Relaxed structures: P6/mmm SrAg5(11-21) on Fd-3m NdMg2(111)

3 cells of SrAg5(11-21) on 5 of NdMg2(111), with [11-2-6] along [1-21]; the film is strained by +3.4% and −1.3% in the plane and −0.5% along its normal. The learned potential PET-MAD placed the film on the substrate, for up to three pairs of terminations. DFT then relaxed up to 6 Å on each side of the interface, with the rest of the substrate held and the rest of the film rigid, and the same atoms of each slab alone.

The interface (75 Ag, 60 Mg, 30 Nd and 15 Sr atoms), relaxed in r2SCAN+rVV10:
180
Lattice="0 10.5976 0 -15.2963 -5.2988 0 0 0 38.4" pbc="T T F"
Nd -12.244 -3.543 6.823
Nd -9.184 1.756 6.823
Nd -3.066 1.756 6.823
Nd -6.125 7.055 6.823
Nd -0.007 7.055 6.823
Mg -12.244 -0.005 7.151
Mg -6.126 -0.005 7.151
Mg -9.185 5.294 7.151
Mg -3.066 5.294 7.151
Mg -0.007 10.592 7.151
Nd -9.177 -1.769 7.899
Nd -12.236 3.53 7.899
Nd -6.118 3.53 7.899
Nd 0.001 3.53 7.899
Nd -3.058 8.829 7.899
Mg -13.766 -4.42 9.772
Mg -12.234 -1.769 9.769
Mg -6.116 -1.769 9.769
Mg -13.766 0.881 9.775
Mg -10.707 0.879 9.772
Mg -7.648 0.881 9.775
Mg -4.588 0.879 9.772
Mg -1.529 0.881 9.775
Mg -15.293 3.53 9.769
Mg -9.175 3.53 9.769
Mg -3.056 3.53 9.769
Mg -10.707 6.18 9.775
Mg -7.647 6.177 9.772
Mg -4.589 6.18 9.775
Mg -1.529 6.177 9.772
Nd -9.178 -1.766 11.676
Nd -12.237 3.532 11.676
Nd -6.119 3.533 11.676
Nd 0 3.533 11.676
Nd -3.059 8.831 11.676
Mg -12.237 -3.533 12.301
Mg -9.178 1.766 12.301
Mg -3.059 1.766 12.301
Mg -6.119 7.065 12.301
Mg 0 7.065 12.301
Nd -12.237 0 12.925
Nd -6.119 0 12.925
Nd 0 0 12.925
Nd -9.178 5.299 12.925
Nd -3.059 5.299 12.925
Mg -13.767 -2.649 14.799
Mg -10.707 -2.649 14.799
Mg -7.648 -2.649 14.799
Mg -9.178 0 14.799
Mg -3.059 0 14.799
Mg -13.767 2.649 14.799
Mg -10.707 2.649 14.799
Mg -7.648 2.649 14.799
Mg -4.589 2.649 14.799
Mg -1.53 2.649 14.799
Mg -12.237 5.299 14.799
Mg -6.119 5.299 14.799
Mg 0 5.299 14.799
Mg -4.589 7.948 14.799
Mg -1.53 7.948 14.799
Nd -15.248 -5.275 16.619
Nd -3.125 5.326 16.633
Nd -12.259 -0.027 16.669
Nd -6.097 -0.021 16.659
Nd -9.189 5.316 16.671
Mg -12.18 3.514 17.203
Mg -6.182 3.53 17.21
Mg -9.175 -1.779 17.322
Mg -0.026 3.557 17.333
Mg -3.033 8.855 17.328
Nd -15.258 1.669 17.938
Nd -9.18 1.741 17.855
Nd -3.105 1.685 17.904
Nd -12.283 -3.428 18.084
Nd -6.063 7.17 18.083
Mg -13.606 4.484 19.487
Mg -4.768 4.483 19.519
Mg -12.171 1.747 19.646
Mg -6.178 1.753 19.642
Mg -0.18 1.759 19.688
Mg -1.787 4.325 19.67
Mg -10.646 4.367 19.721
Mg -7.735 4.353 19.735
Mg -2.926 7.074 19.703
Mg -1.271 9.607 19.662
Mg -10.759 -0.868 19.76
Mg -7.563 -0.861 19.75
Mg -9.17 7.003 19.764
Mg -4.37 -0.824 20.141
Mg -13.946 -0.883 20.176
Ag -3.827 2.436 21.013
Ag -14.494 2.469 21.034
Ag -6.27 8.376 21.793
Ag -11.939 -2.172 21.87
Ag -9.101 -1.989 21.886
Ag -2.221 0.413 21.865
Ag -0.773 5.715 21.859
Sr -9.172 1.232 22.04
Ag -1.284 3.01 22.04
Ag -11.878 3.345 22.014
Ag -6.447 3.332 22.01
Ag -10.725 5.975 21.987
Ag -7.556 5.973 21.987
Ag -1.751 8.298 22.037
Ag -12.513 0.604 22.1
Ag -5.821 0.587 22.096
Sr -14.178 -4.87 22.487
Sr -4.096 5.67 22.515
Ag -14.233 -1.345 23.301
Ag -4.076 -1.335 23.314
Ag -9.151 4.067 23.353
Ag -6.76 -0.656 24.358
Ag -11.57 -0.635 24.373
Ag -1.488 4.694 24.419
Ag -1.511 9.988 24.414
Ag -12.467 -3.204 24.505
Sr -14.327 1.92 24.463
Sr -3.986 1.9 24.464
Ag -10.992 2.093 24.463
Ag -7.324 2.081 24.459
Ag -11.691 4.736 24.45
Ag -6.613 4.723 24.45
Ag -5.846 7.382 24.483
Ag -0.677 2.058 24.552
Ag -2.338 7.359 24.556
Sr -9.153 7.166 24.655
Ag -9.156 0.166 25.611
Ag -14.244 5.427 25.732
Ag -4.065 5.428 25.745
Sr -14.252 -1.823 26.848
Ag -10.853 -1.823 26.848
Ag -7.453 -1.823 26.848
Ag -11.702 0.826 26.848
Ag -6.604 0.826 26.848
Ag -1.505 0.826 26.848
Ag -12.552 3.476 26.848
Sr -9.153 3.476 26.848
Ag -5.754 3.476 26.848
Ag -2.355 3.476 26.848
Ag -11.702 6.125 26.848
Ag -6.604 6.125 26.848
Ag -1.505 6.125 26.848
Sr -4.054 8.774 26.848
Ag -0.655 8.774 26.848
Ag -14.252 1.574 28.039
Ag -4.055 1.574 28.039
Ag -9.153 6.873 28.039
Ag -11.694 -3.029 29.243
Ag -12.579 -0.383 29.195
Sr -9.15 -0.357 29.205
Ag -5.73 -0.381 29.198
Ag -2.381 -0.383 29.195
Ag -11.711 2.269 29.242
Ag -6.596 2.27 29.243
Ag -1.513 2.269 29.242
Sr -14.249 4.942 29.205
Ag -10.829 4.918 29.198
Ag -7.48 4.915 29.195
Sr -4.051 4.942 29.205
Ag -0.632 4.918 29.198
Ag -6.612 7.568 29.242
Ag -1.497 7.569 29.243
Ag -14.254 -2.268 30.427
Ag -9.155 3.031 30.427
Ag -4.056 8.33 30.427
Sr -14.252 1.214 31.49
Sr -4.055 1.214 31.49
Sr -9.154 6.513 31.49
Ag -12.658 -4.242 31.601
Ag -11.657 -1.531 31.566
Ag -6.655 -1.53 31.567
Ag -10.759 1.058 31.6
Ag -7.559 1.056 31.601
Ag -0.561 1.058 31.6
Ag -11.753 3.768 31.567
Ag -6.558 3.768 31.566
Ag -1.556 3.768 31.567
Ag -5.66 6.357 31.6
Ag -2.46 6.355 31.601
Ag -1.459 9.066 31.566

The strained slab of P6/mmm SrAg5(11-21) alone (75 Ag and 15 Sr atoms), relaxed in r2SCAN+rVV10:
90
Lattice="0 10.5976 0 -15.2963 -5.2988 0 0 0 24" pbc="T T F"
Ag -9.144 -2.723 6.823
Ag -14.243 2.577 6.821
Ag -4.045 2.573 6.824
Sr -14.246 -4.831 7.687
Ag -11.657 -2.11 7.695
Ag -6.632 -2.109 7.691
Ag -12.587 0.542 7.66
Sr -9.151 0.468 7.687
Ag -5.705 0.54 7.66
Ag -2.383 0.542 7.662
Ag -11.731 3.189 7.692
Ag -6.557 3.19 7.694
Ag -1.533 3.19 7.691
Ag -10.8 5.838 7.658
Ag -7.484 5.841 7.662
Sr -4.048 5.766 7.687
Ag -0.6 5.838 7.657
Ag -1.459 8.487 7.695
Ag -14.246 -1.417 8.832
Ag -9.147 3.882 8.83
Ag -4.049 9.183 8.831
Ag -12.571 -3.306 10.046
Ag -11.723 -0.644 10.035
Ag -6.572 -0.64 10.038
Sr -14.247 1.989 10.026
Ag -10.835 1.996 10.05
Ag -7.472 1.992 10.044
Sr -4.049 1.988 10.026
Ag -0.637 1.995 10.049
Ag -11.67 4.66 10.037
Ag -6.625 4.653 10.036
Ag -1.474 4.66 10.037
Sr -9.148 7.287 10.026
Ag -5.736 7.293 10.048
Ag -2.374 7.292 10.046
Ag -1.525 9.953 10.036
Ag -9.152 0.055 11.2
Ag -14.251 5.353 11.2
Ag -4.054 5.353 11.201
Sr -14.253 -1.839 12.411
Ag -10.854 -1.839 12.411
Ag -7.454 -1.839 12.411
Ag -11.703 0.811 12.411
Ag -6.605 0.811 12.411
Ag -1.506 0.811 12.411
Ag -12.553 3.46 12.411
Sr -9.154 3.46 12.411
Ag -5.755 3.46 12.411
Ag -2.356 3.46 12.411
Ag -11.703 6.109 12.411
Ag -6.605 6.109 12.411
Ag -1.506 6.109 12.411
Sr -4.055 8.759 12.411
Ag -0.656 8.759 12.411
Ag -14.253 1.559 13.603
Ag -4.056 1.559 13.603
Ag -9.154 6.857 13.603
Ag -11.695 -3.044 14.806
Ag -12.579 -0.399 14.758
Sr -9.151 -0.373 14.769
Ag -5.731 -0.396 14.761
Ag -2.382 -0.399 14.758
Ag -11.712 2.254 14.805
Ag -6.597 2.254 14.806
Ag -1.514 2.254 14.805
Sr -14.25 4.926 14.769
Ag -10.83 4.903 14.761
Ag -7.481 4.9 14.758
Sr -4.052 4.926 14.769
Ag -0.633 4.903 14.761
Ag -6.613 7.553 14.805
Ag -1.498 7.553 14.806
Ag -14.255 -2.283 15.99
Ag -9.156 3.015 15.99
Ag -4.057 8.314 15.99
Ag -11.657 -1.547 17.129
Ag -6.656 -1.546 17.13
Sr -14.253 1.198 17.053
Sr -4.056 1.198 17.053
Ag -11.754 3.753 17.13
Ag -6.559 3.752 17.129
Ag -1.557 3.753 17.13
Sr -9.155 6.497 17.053
Ag -1.46 9.051 17.129
Ag -12.659 -4.258 17.165
Ag -10.76 1.043 17.163
Ag -7.56 1.041 17.165
Ag -0.562 1.043 17.163
Ag -5.661 6.341 17.163
Ag -2.461 6.339 17.165

The interface (75 Ag, 60 Mg, 30 Nd and 15 Sr atoms), relaxed in r2SCAN+rVV10:
180
Lattice="0 10.5976 0 -15.2963 -5.2988 0 0 0 38.4" pbc="T T F"
Mg -13.773 -4.418 6.597
Mg -12.25 -1.782 6.601
Mg -6.131 -1.782 6.601
Mg -13.789 0.88 6.596
Mg -10.713 0.881 6.597
Mg -7.67 0.88 6.596
Mg -4.595 0.881 6.597
Mg -1.552 0.88 6.596
Mg -9.19 3.517 6.601
Mg -3.072 3.517 6.601
Mg -10.729 6.179 6.596
Mg -7.654 6.18 6.597
Mg -4.611 6.179 6.596
Mg -1.536 6.18 6.597
Mg -0.013 8.816 6.601
Nd -9.192 -1.773 8.42
Nd -12.251 3.526 8.42
Nd -6.133 3.526 8.42
Nd -0.014 3.526 8.42
Nd -3.073 8.825 8.42
Mg -12.242 -3.538 9.073
Mg -9.183 1.761 9.073
Mg -3.065 1.761 9.073
Mg -6.124 7.06 9.073
Mg -0.005 7.059 9.073
Nd -12.243 0.003 9.616
Nd -6.125 0.003 9.616
Nd -0.006 0.003 9.616
Nd -9.184 5.302 9.616
Nd -3.065 5.302 9.616
Mg -13.767 -2.649 11.572
Mg -10.707 -2.649 11.572
Mg -7.648 -2.649 11.572
Mg -9.178 0 11.572
Mg -3.059 0 11.572
Mg -13.767 2.649 11.572
Mg -10.707 2.649 11.572
Mg -7.648 2.649 11.572
Mg -4.589 2.649 11.572
Mg -1.53 2.649 11.572
Mg -12.237 5.299 11.572
Mg -6.119 5.299 11.572
Mg 0 5.299 11.572
Mg -4.589 7.948 11.572
Mg -1.53 7.948 11.572
Nd -12.237 0 13.445
Nd -6.119 0 13.445
Nd 0 0 13.445
Nd -9.178 5.299 13.445
Nd -3.059 5.299 13.445
Mg -9.178 -1.766 14.07
Mg -12.237 3.532 14.07
Mg -6.119 3.533 14.07
Mg 0 3.533 14.07
Mg -3.059 8.831 14.07
Nd -12.241 -3.5 14.657
Nd -15.283 1.799 14.657
Nd -9.178 1.77 14.684
Nd -3.064 1.768 14.685
Nd -6.12 7.054 14.706
Mg -6.113 1.686 16.547
Mg -10.64 4.444 16.521
Mg -7.616 4.382 16.545
Mg -4.611 4.378 16.542
Mg -1.589 4.44 16.52
Mg -13.7 4.476 16.549
Mg -15.285 -3.494 16.583
Mg -10.751 -0.87 16.584
Mg -13.825 -0.824 16.552
Mg -12.239 1.806 16.581
Mg -9.177 7.085 16.617
Mg -3.05 7.082 16.608
Mg -1.473 9.723 16.576
Mg -7.658 -0.897 16.665
Mg -4.571 -0.896 16.658
Nd -6.108 7.204 18.449
Nd -12.224 -3.46 18.496
Nd -9.164 1.692 18.451
Nd -3.055 1.695 18.455
Nd -0.005 7.134 18.499
Mg -12.483 0.067 19.088
Mg -8.854 5.277 19.066
Mg -3.363 5.274 19.061
Mg -15.041 5.357 19.087
Mg -6.109 -0.24 19.441
Nd -6.107 3.097 19.539
Nd -11.852 3.829 19.576
Nd -0.368 3.81 19.574
Nd -2.621 8.85 19.721
Nd -9.613 -1.736 19.763
Ag -13.128 -1.706 21.19
Ag -14.374 3.584 21.2
Ag -7.953 0.821 21.298
Ag -4.273 0.817 21.3
Ag -8.898 3.47 21.312
Ag -3.332 3.471 21.315
Ag -9.981 6.099 21.307
Ag -2.239 6.098 21.3
Ag -13.036 -4.499 21.364
Ag -14.496 0.79 21.368
Ag -7.475 -1.938 21.643
Ag -4.724 8.661 21.646
Sr -6.114 5.865 21.79
Sr -11.207 1.042 21.971
Sr -1.028 1.018 21.965
Ag -6.11 2.658 22.682
Ag -11.179 -2.606 22.861
Ag -1.05 7.992 22.854
Ag -9.285 -0.77 23.685
Ag -2.936 -0.774 23.703
Ag -3.582 7.148 23.732
Ag -8.639 7.152 23.728
Ag -13.78 -3.317 23.803
Ag -13.014 -0.71 23.838
Ag -8.652 1.913 23.816
Ag -3.576 1.909 23.818
Ag -13.754 1.977 23.807
Ag -14.506 4.59 23.838
Ag -7.93 4.494 23.879
Ag -4.295 4.495 23.875
Sr -11.242 4.729 23.913
Sr -0.982 4.723 23.91
Sr -6.111 -0.405 24.057
Ag -6.11 6.47 25.033
Ag -11.192 1.138 25.125
Ag -1.029 1.143 25.118
Ag -14.608 -2.169 26.209
Sr -11.209 -2.169 26.209
Ag -7.81 -2.169 26.209
Ag -13.759 0.481 26.209
Ag -8.66 0.481 26.209
Ag -3.561 0.481 26.209
Ag -12.909 3.13 26.209
Ag -9.51 3.13 26.209
Sr -6.111 3.13 26.209
Ag -2.711 3.13 26.209
Ag -13.759 5.779 26.209
Ag -8.66 5.779 26.209
Ag -3.561 5.779 26.209
Ag -4.411 8.429 26.209
Sr -1.012 8.429 26.209
Ag -6.111 -0.265 27.395
Ag -11.209 5.034 27.395
Ag -1.012 5.034 27.395
Ag -12.89 -3.633 28.577
Ag -13.746 -0.977 28.585
Ag -8.674 -0.978 28.584
Ag -3.548 -0.977 28.585
Ag -14.628 1.668 28.573
Sr -11.205 1.662 28.571
Ag -7.792 1.666 28.577
Ag -4.431 1.668 28.573
Sr -1.007 1.662 28.571
Ag -13.773 4.321 28.584
Ag -8.647 4.322 28.585
Ag -3.575 4.321 28.584
Ag -9.529 6.967 28.573
Sr -6.106 6.961 28.571
Ag -2.693 6.965 28.577
Ag -11.211 -1.75 29.818
Ag -6.112 3.548 29.818
Ag -1.014 8.847 29.818
Sr -6.11 0.147 30.923
Sr -11.208 5.446 30.923
Sr -1.011 5.446 30.923
Ag -13.787 -2.438 30.959
Ag -8.642 -2.442 30.96
Ag -12.886 0.212 30.966
Ag -9.535 0.214 30.963
Ag -2.689 0.212 30.966
Ag -13.741 2.857 30.96
Ag -8.688 2.861 30.959
Ag -3.543 2.857 30.96
Ag -14.634 5.513 30.963
Ag -7.787 5.511 30.966
Ag -4.436 5.513 30.963
Ag -3.59 8.16 30.959
Ag -11.213 2.251 31.785
Ag -1.016 2.251 31.785
Ag -6.114 7.55 31.785

The strained slab of P6/mmm SrAg5(11-21) alone (75 Ag and 15 Sr atoms), relaxed in r2SCAN+rVV10:
90
Lattice="0 10.5976 0 -15.2963 -5.2988 0 0 0 24" pbc="T T F"
Ag -14.748 0.748 6.832
Ag -7.684 0.754 6.829
Ag -4.55 0.75 6.83
Ag -9.649 6.048 6.832
Ag -12.783 6.051 6.831
Ag -2.585 6.052 6.83
Ag -13.802 -1.836 6.899
Ag -8.63 -1.831 6.901
Sr -11.212 0.908 6.94
Sr -1.015 0.909 6.94
Ag -13.729 3.467 6.901
Ag -8.704 3.463 6.899
Ag -3.531 3.468 6.902
Sr -6.113 6.203 6.939
Ag -3.605 8.763 6.899
Ag -11.215 -2.582 8.037
Ag -6.116 2.717 8.037
Ag -1.017 8.016 8.037
Ag -13.769 -3.346 9.198
Ag -12.883 -0.696 9.245
Ag -9.538 -0.698 9.25
Sr -6.115 -0.676 9.234
Ag -2.686 -0.697 9.246
Ag -13.76 1.947 9.201
Ag -3.563 1.946 9.2
Ag -8.67 1.952 9.197
Ag -14.637 4.602 9.249
Sr -11.214 4.626 9.237
Ag -7.786 4.602 9.246
Sr -1.016 4.626 9.238
Ag -8.66 7.246 9.2
Ag -3.573 7.251 9.197
Ag -4.439 4.601 9.25
Ag -11.208 1.254 10.399
Ag -1.011 1.254 10.399
Ag -6.11 6.553 10.399
Ag -14.606 -2.153 11.597
Sr -11.207 -2.153 11.597
Ag -7.808 -2.152 11.597
Ag -13.756 0.497 11.597
Ag -8.657 0.497 11.597
Ag -3.559 0.497 11.597
Ag -12.906 3.146 11.597
Ag -9.507 3.146 11.597
Sr -6.108 3.146 11.597
Ag -2.709 3.146 11.597
Ag -13.756 5.796 11.597
Ag -8.657 5.796 11.597
Ag -3.559 5.796 11.597
Ag -4.408 8.445 11.597
Sr -1.009 8.445 11.597
Ag -6.108 -0.249 12.782
Ag -1.009 5.05 12.782
Ag -11.207 5.05 12.782
Ag -12.888 -3.617 13.965
Ag -13.743 -0.96 13.973
Ag -8.671 -0.961 13.972
Ag -3.546 -0.96 13.973
Ag -14.626 1.684 13.961
Sr -11.202 1.679 13.959
Ag -7.789 1.682 13.965
Ag -4.428 1.684 13.961
Sr -1.005 1.679 13.959
Ag -13.77 4.338 13.972
Ag -8.644 4.339 13.973
Ag -3.573 4.338 13.972
Ag -9.527 6.983 13.961
Sr -6.104 6.977 13.959
Ag -2.69 6.981 13.965
Ag -11.208 -1.734 15.206
Ag -6.11 3.565 15.206
Ag -1.011 8.864 15.206
Ag -13.784 -2.421 16.347
Ag -8.639 -2.425 16.348
Sr -6.107 0.164 16.311
Ag -13.738 2.874 16.348
Ag -8.686 2.877 16.347
Ag -3.541 2.874 16.348
Sr -11.206 5.462 16.311
Sr -1.008 5.462 16.311
Ag -3.587 8.176 16.347
Ag -14.631 -5.068 16.351
Ag -12.884 0.228 16.354
Ag -9.532 0.231 16.351
Ag -2.686 0.228 16.354
Ag -7.785 5.527 16.354
Ag -4.433 5.529 16.351
Ag -11.21 2.267 17.173
Ag -1.013 2.267 17.173
Ag -6.112 7.566 17.173

The interface (75 Ag, 60 Mg, 30 Nd and 15 Sr atoms), relaxed in r2SCAN+rVV10:
180
Lattice="0 10.5976 0 -15.2963 -5.2988 0 0 0 40.32" pbc="T T F"
Nd -12.244 -3.543 7.451
Nd -9.184 1.756 7.451
Nd -3.066 1.756 7.451
Nd -6.125 7.055 7.451
Nd -0.007 7.055 7.451
Mg -12.244 -0.005 7.779
Mg -6.126 -0.005 7.779
Mg -9.185 5.294 7.779
Mg -3.066 5.294 7.779
Mg -0.007 10.592 7.779
Nd -9.177 -1.769 8.526
Nd -12.236 3.53 8.526
Nd -6.118 3.53 8.526
Nd 0.001 3.53 8.526
Nd -3.058 8.829 8.526
Mg -13.766 -4.42 10.399
Mg -12.234 -1.769 10.396
Mg -6.116 -1.769 10.396
Mg -13.766 0.881 10.403
Mg -10.707 0.879 10.399
Mg -7.648 0.881 10.403
Mg -4.588 0.879 10.399
Mg -1.529 0.881 10.403
Mg -15.293 3.53 10.396
Mg -9.175 3.53 10.396
Mg -3.056 3.53 10.396
Mg -10.707 6.18 10.403
Mg -7.647 6.177 10.399
Mg -4.589 6.18 10.403
Mg -1.529 6.177 10.399
Nd -9.178 -1.766 12.303
Nd -12.237 3.532 12.303
Nd -6.119 3.533 12.303
Nd 0 3.533 12.303
Nd -3.059 8.831 12.303
Mg -12.237 -3.533 12.928
Mg -9.178 1.766 12.928
Mg -3.059 1.766 12.928
Mg -6.119 7.065 12.928
Mg 0 7.065 12.928
Nd -12.237 0 13.552
Nd -6.119 0 13.552
Nd 0 0 13.552
Nd -9.178 5.299 13.552
Nd -3.059 5.299 13.552
Mg -13.767 -2.649 15.426
Mg -10.707 -2.649 15.426
Mg -7.648 -2.649 15.426
Mg -9.178 0 15.426
Mg -3.059 0 15.426
Mg -13.767 2.649 15.426
Mg -10.707 2.649 15.426
Mg -7.648 2.649 15.426
Mg -4.589 2.649 15.426
Mg -1.53 2.649 15.426
Mg -12.237 5.299 15.426
Mg -6.119 5.299 15.426
Mg 0 5.299 15.426
Mg -4.589 7.948 15.426
Mg -1.53 7.948 15.426
Nd -12.226 -0.034 17.245
Nd -3.067 5.274 17.235
Nd -6.072 0.011 17.264
Nd -0.005 0.019 17.332
Nd -9.226 5.315 17.284
Mg -9.205 -1.728 17.895
Mg -12.262 3.563 17.878
Mg -6.085 3.566 17.901
Mg -3.04 8.858 17.872
Mg -15.291 -1.817 17.969
Nd -9.265 1.719 18.534
Nd -6.02 7.001 18.524
Nd -0.01 7.029 18.455
Nd -12.201 -3.466 18.838
Nd -3.087 1.845 18.811
Mg -7.527 -0.827 20.164
Mg -12.266 1.748 20.226
Mg -6.375 1.83 20.218
Mg -7.76 4.468 20.186
Mg -3.045 7.042 20.228
Mg -8.895 7.14 20.206
Mg -4.557 -0.972 20.322
Mg -13.715 -0.785 20.344
Mg -10.75 4.343 20.341
Mg -13.847 4.369 20.327
Mg -1.554 4.538 20.335
Mg -1.47 9.678 20.307
Mg -0.005 1.848 20.668
Mg -10.523 -0.938 20.832
Mg -4.737 4.335 20.861
Ag -8.588 0.98 22.046
Ag -6.616 6.301 22.006
Ag -2.568 3.261 22.444
Ag -13.422 -4.596 22.469
Ag -12.602 -1.992 22.463
Ag -1.744 0.646 22.533
Ag -12.455 3.427 22.491
Ag -2.793 8.705 22.475
Ag -7.871 -1.827 22.594
Ag -11.894 0.674 22.64
Ag -7.302 3.465 22.595
Ag -3.278 5.929 22.643
Sr -15.257 1.437 22.693
Sr -5.004 1.016 23.017
Sr -10.164 6.318 23.031
Ag -15.236 -2.615 23.539
Ag -10.072 2.695 23.707
Ag -5.122 7.965 23.731
Ag -13.603 -0.664 24.797
Ag -1.588 4.624 24.802
Ag -12.746 -3.321 24.942
Sr -10.123 -0.598 24.934
Ag -7.624 1.853 24.874
Ag -12.688 1.976 24.945
Sr -5.067 4.696 24.936
Ag -7.567 7.157 24.883
Ag -2.517 7.264 24.945
Ag -6.796 -0.786 24.98
Ag -3.276 -0.712 24.96
Ag -2.433 1.978 24.95
Ag -8.386 4.51 24.98
Ag -11.892 4.586 24.969
Sr -15.22 4.8 24.993
Ag -15.242 1.224 26.115
Ag -5.049 1.178 26.205
Ag -10.133 6.479 26.214
Sr -15.24 -2.166 27.308
Ag -11.841 -2.166 27.308
Ag -8.441 -2.166 27.308
Ag -12.69 0.483 27.308
Ag -7.592 0.483 27.308
Ag -2.493 0.483 27.308
Ag -13.54 3.133 27.308
Sr -10.141 3.133 27.308
Ag -6.742 3.133 27.308
Ag -3.343 3.133 27.308
Ag -12.69 5.782 27.308
Ag -7.592 5.782 27.308
Ag -2.493 5.782 27.308
Sr -5.042 8.431 27.308
Ag -1.643 8.431 27.308
Ag -10.141 -0.262 28.494
Ag -15.24 5.037 28.494
Ag -5.042 5.037 28.494
Ag -13.56 -3.628 29.672
Ag -12.704 -0.975 29.683
Ag -7.579 -0.974 29.685
Sr -15.236 1.665 29.67
Ag -11.822 1.669 29.676
Ag -8.461 1.671 29.672
Sr -5.038 1.665 29.67
Ag -1.625 1.669 29.676
Ag -12.677 4.325 29.685
Ag -7.606 4.324 29.683
Ag -2.48 4.325 29.685
Sr -10.137 6.964 29.67
Ag -6.723 6.967 29.676
Ag -3.362 6.969 29.672
Ag -2.507 9.623 29.683
Ag -15.242 -1.748 30.918
Ag -5.044 -1.748 30.918
Ag -10.143 3.551 30.918
Sr -15.239 -5.149 32.022
Sr -10.14 0.15 32.022
Sr -5.041 5.449 32.022
Ag -12.672 -2.439 32.059
Ag -7.62 -2.435 32.058
Ag -13.565 0.217 32.062
Ag -6.719 0.215 32.065
Ag -3.368 0.217 32.062
Ag -12.719 2.864 32.058
Ag -7.574 2.86 32.059
Ag -2.521 2.864 32.058
Ag -11.818 5.514 32.065
Ag -8.466 5.516 32.062
Ag -1.62 5.514 32.065
Ag -2.475 8.159 32.059
Ag -10.145 -3.045 32.884
Ag -15.244 2.254 32.884
Ag -5.046 2.254 32.884
